Relaxed point defects in LuCoC (P42/mmc)

Each is one defect in a periodic cell, named by the atoms that it adds and removes. Nearby atoms may have rearranged, and its site needn't be the most stable one. Unless it was free, the lattice is the bulk crystal's, which may come from another functional.

Cu in place of one Lu atom (C32Co32CuLu31, net moment 0.2 μB), relaxed in r2SCAN:
96
Lattice="7.1961 7.1961 0 7.1961 -7.1961 0 0 0 -13.2121" pbc="T T T"
C 7.195 -5.44 -13.157
Co 5.417 -1.824 -13.198
C 7.213 -1.811 -13.2
C 10.809 -1.788 -13.202
C 3.6 1.797 -13.207
C 7.196 1.817 -13.204
Co 8.995 1.797 -13.171
C 10.802 1.805 -13.21
Co 1.792 1.752 -13.087
Co 5.417 5.417 -13.133
C 7.22 5.453 -13.142
Cu 0.577 -0.151 -11.722
Lu 3.601 -3.6 -11.559
Lu 10.796 -3.594 -11.56
Lu 3.615 -0.015 -11.581
Lu 7.197 0.002 -11.56
Lu 10.829 0.016 -11.556
Lu 7.17 -3.637 -11.548
Lu 7.199 3.635 -11.545
Co 8.977 -5.405 -10.044
Co 12.573 -1.775 -9.951
C 1.777 -0.007 -9.991
C 5.382 -3.6 -9.898
C 8.98 -3.605 -9.923
Co 5.403 -1.794 -9.934
Co 8.981 -1.804 -9.896
C 5.396 0.005 -9.91
C 8.992 -0.007 -9.915
C 12.554 0.012 -9.887
Co 5.401 1.804 -9.88
Co 8.996 1.793 -9.934
C 5.396 3.609 -9.907
C 8.989 3.593 -9.912
Co 8.985 5.394 -9.924
Co 12.519 1.793 -9.788
Lu 7.193 -7.194 -8.363
Lu 7.195 -3.583 -8.257
Lu 10.78 -3.597 -8.266
Lu 3.557 0.005 -8.289
Lu 7.192 0.001 -8.256
Lu 7.192 3.595 -8.254
Lu 10.774 3.613 -8.253
Lu 10.765 -0.008 -8.246
Co 12.583 1.796 -6.673
C 7.187 -5.406 -6.629
Co 8.983 -5.403 -6.582
Co 1.79 -1.78 -6.638
C 3.59 -1.784 -6.608
Co 5.389 -1.785 -6.597
C 7.188 -1.796 -6.6
Co 8.987 -1.804 -6.607
C 10.787 -1.803 -6.599
Co 12.588 -1.791 -6.59
C 3.586 1.797 -6.619
Co 5.388 1.796 -6.641
C 7.188 1.803 -6.601
Co 8.986 1.805 -6.572
C 10.782 1.805 -6.594
C 7.188 5.415 -6.628
Lu 7.192 -7.193 -4.96
Lu 3.596 -3.586 -4.952
Lu 7.191 -3.603 -4.955
Lu 3.595 0.006 -4.955
Lu 7.192 0.004 -4.952
Lu 3.6 3.593 -4.952
Lu 7.19 3.611 -4.952
Lu 10.793 0.003 -4.946
Co 8.988 -5.397 -3.326
C 5.403 -3.593 -3.3
C 8.994 -3.598 -3.299
Co 1.793 -1.793 -3.266
Co 5.404 -1.795 -3.314
Co 8.99 -1.797 -3.288
Co 12.594 -1.79 -3.321
C 1.789 0.004 -3.287
C 5.4 0.005 -3.299
C 8.989 0.004 -3.301
C 12.598 0.005 -3.288
Co 5.404 1.807 -3.264
Co 8.981 1.805 -3.315
C 5.399 3.608 -3.288
C 8.987 3.604 -3.302
Co 5.406 -5.393 -3.242
Lu 3.607 0.002 -1.654
Lu 10.791 3.599 -1.653
Lu 7.214 -3.615 -1.633
Lu 10.79 -3.591 -1.641
Lu 7.198 0.001 -1.641
Lu 10.779 -0.001 -1.648
Lu 14.388 0.001 -1.577
Lu 7.199 3.64 -1.624
Co 5.409 -5.368 -0.085
Co 1.821 -1.786 -0.008
C 3.623 -1.809 -0.007
Co 9.007 -1.785 0.001
Co 5.399 1.821 -0.037

Cu in place of one Co atom (C32Co31CuLu32, net moment 2.2 μB), relaxed in r2SCAN:
96
Lattice="7.1961 7.1961 0 7.1961 -7.1961 0 0 0 -13.2121" pbc="T T T"
C 3.593 -1.793 -13.208
Co 5.397 -1.799 -13.185
C 7.201 -1.805 -13.208
C 10.789 -1.805 -13.208
Co 8.995 1.799 -13.209
Co 5.397 5.397 -13.185
C 7.201 5.403 -13.208
Lu 7.186 -7.186 -11.561
Lu 7.186 -3.609 -11.561
Lu 3.608 0.011 -11.561
Lu 7.204 0.002 -11.562
Lu 10.786 0.002 -11.562
Lu 3.608 3.588 -11.561
Lu 7.204 3.596 -11.562
Lu 10.786 3.596 -11.562
C 5.393 -3.599 -9.91
C 8.995 -3.605 -9.918
Co 1.799 -1.795 -9.904
Co 5.397 -1.799 -9.939
Co 8.995 -1.803 -9.904
C 1.799 0.007 -9.918
C 5.401 0.001 -9.91
C 8.995 0 -9.905
C 12.589 0.001 -9.91
Co 1.799 1.799 -9.892
Co 5.413 1.799 -9.873
Co 8.995 1.799 -9.906
Co 12.577 1.799 -9.873
C 5.401 3.597 -9.91
C 8.995 3.599 -9.905
Co 5.397 5.397 -9.939
Lu 3.598 -3.595 -8.256
Lu 7.196 -3.599 -8.26
Lu 0 0.001 -8.26
Lu 3.598 0.001 -8.26
Lu 7.197 -0.003 -8.256
Lu 10.794 -0.003 -8.256
Lu 3.598 3.597 -8.26
Lu 7.197 3.601 -8.256
Co 5.396 -5.397 -6.619
C 7.195 -5.397 -6.605
Co 1.799 -1.793 -6.622
C 3.598 -1.796 -6.605
Co 5.397 -1.799 -6.585
C 7.196 -1.802 -6.605
Co 8.995 -1.805 -6.622
C 10.794 -1.802 -6.605
Co 1.799 1.799 -6.6
C 3.599 1.799 -6.605
Co 5.399 1.799 -6.619
C 7.197 1.799 -6.606
Co 8.995 1.799 -6.598
C 10.793 1.799 -6.606
Co 5.397 5.397 -6.585
C 7.196 5.401 -6.605
Lu 7.199 -3.601 -4.952
Lu 0.003 0.003 -4.952
Lu 3.595 0.003 -4.952
Lu 7.199 -0.001 -4.956
Lu 10.791 -0.001 -4.956
Lu 3.595 3.595 -4.952
Lu 7.199 3.599 -4.956
Lu 10.791 3.599 -4.956
C 5.392 -3.598 -3.306
C 8.995 -3.602 -3.29
Co 1.799 -1.798 -3.287
Co 5.397 -1.799 -3.323
Co 8.995 -1.801 -3.287
C 1.799 0.004 -3.29
C 5.402 0 -3.306
C 8.995 -0.001 -3.306
C 12.588 0 -3.306
Co 1.799 1.799 -3.307
Co 5.411 1.799 -3.301
Co 8.995 1.799 -3.314
Co 12.579 1.799 -3.301
C 5.402 3.598 -3.306
C 8.995 3.599 -3.306
Co 5.397 5.397 -3.323
Lu 3.593 -3.593 -1.651
Lu 7.176 -3.596 -1.652
Lu 3.618 -0.002 -1.652
Lu 7.202 -0.005 -1.651
Lu 10.789 -0.005 -1.651
Lu 14.373 -0.002 -1.652
Lu 3.618 3.601 -1.652
Lu 7.202 3.603 -1.651
C 7.158 -5.397 0
Co 8.995 -1.794 -0.012
Cu 1.799 1.799 -0.024
C 3.636 1.799 0
Co 5.423 1.799 -0.02
C 7.21 1.799 -0.003
C 10.78 1.799 -0.003
Co 12.568 1.799 -0.02
Co 8.995 5.392 -0.012

Cu in place of one C atom (C31Co32CuLu32, net moment 0.6 μB), relaxed in r2SCAN:
96
Lattice="7.1961 7.1961 0 7.1961 -7.1961 0 0 0 -13.2121" pbc="T T T"
Co 5.393 -1.772 -13.203
C 7.194 -1.717 -13.189
Co 8.993 -1.726 -13.192
C 7.273 1.8 -13.193
Co 9.088 1.8 -13.2
C 7.194 5.317 -13.19
Co 8.993 5.328 -13.193
Co 5.391 5.361 -13.203
C 3.674 1.799 -13.063
Co 2.052 1.796 -12.315
Lu 3.631 -3.611 -11.569
Lu 7.176 -3.524 -11.589
Lu 10.827 0.014 -11.569
Lu 7.173 7.123 -11.589
Lu 3.713 -0.106 -11.493
Lu 7.229 0.03 -11.527
Lu 7.23 3.569 -11.527
Lu 3.71 3.703 -11.492
Co 8.966 -5.395 -9.987
Co 5.417 -5.396 -9.914
C 5.421 -3.592 -9.912
C 9.002 -3.594 -9.921
Co 1.813 -1.797 -9.911
Co 5.438 -1.798 -9.873
Co 9.009 -1.798 -9.909
C 1.806 -0.001 -9.925
C 9.032 0.001 -9.903
C 12.616 -0.004 -9.912
Co 9.044 1.801 -9.9
C 9.031 3.601 -9.902
Co 5.437 5.398 -9.874
C 5.444 0.001 -9.845
Co 5.461 1.8 -9.816
C 5.444 3.6 -9.846
Lu 3.62 -3.58 -8.263
Lu 7.211 -3.588 -8.271
Lu 0.015 -0.007 -8.272
Lu 10.816 -0.015 -8.263
Lu 10.795 -3.595 -8.239
Lu 3.598 0 -8.24
Lu 7.241 0.001 -8.231
Lu 7.241 3.6 -8.231
Co 12.578 1.8 -6.659
C 7.179 -5.396 -6.636
Co 8.977 -5.396 -6.628
C 3.579 -1.785 -6.595
Co 5.379 -1.783 -6.586
C 7.18 -1.794 -6.602
Co 8.978 -1.805 -6.596
C 10.775 -1.81 -6.595
Co 12.575 -1.811 -6.586
C 3.576 1.8 -6.607
Co 5.383 1.8 -6.607
C 7.182 1.801 -6.58
Co 8.98 1.801 -6.593
C 10.782 1.801 -6.63
C 7.18 5.396 -6.602
Co 8.978 5.407 -6.597
Lu 7.157 -3.605 -4.994
Lu 10.746 0.016 -4.981
Lu 14.353 0.01 -4.993
Lu 10.745 3.585 -4.982
Lu 10.735 -3.621 -4.937
Lu 3.537 0.026 -4.937
Lu 7.142 -0.006 -4.934
Lu 7.142 3.607 -4.934
C 5.326 -3.588 -3.368
Co 5.274 -1.778 -3.384
Co 8.996 -1.795 -3.351
Co 12.471 -1.816 -3.381
C 12.523 -0.007 -3.366
C 8.924 -3.597 -3.3
Co 1.798 -1.799 -3.348
C 1.727 0.004 -3.298
C 5.321 0.008 -3.277
C 8.964 0.001 -3.32
Co 8.945 1.801 -3.31
C 5.321 3.594 -3.277
C 8.964 3.601 -3.321
Co 5.441 -5.395 -3.239
Co 8.798 -5.394 -3.205
Co 5.364 1.801 -3.227
Lu 7.053 -3.242 -1.79
Lu 7.052 6.848 -1.785
Lu 10.759 -0.016 -1.673
Lu 10.759 3.615 -1.674
Lu 10.699 -3.62 -1.6
Lu 3.504 0.023 -1.6
Lu 7.174 0.061 -1.645
Lu 7.174 3.541 -1.646
Cu 7.957 -5.391 -0.841
Co 5.545 -5.386 -0.194
C 3.594 -1.806 -0.003
C 10.79 -1.793 -0.002
Co 5.456 1.803 -0.014
C 10.924 1.799 -0.025
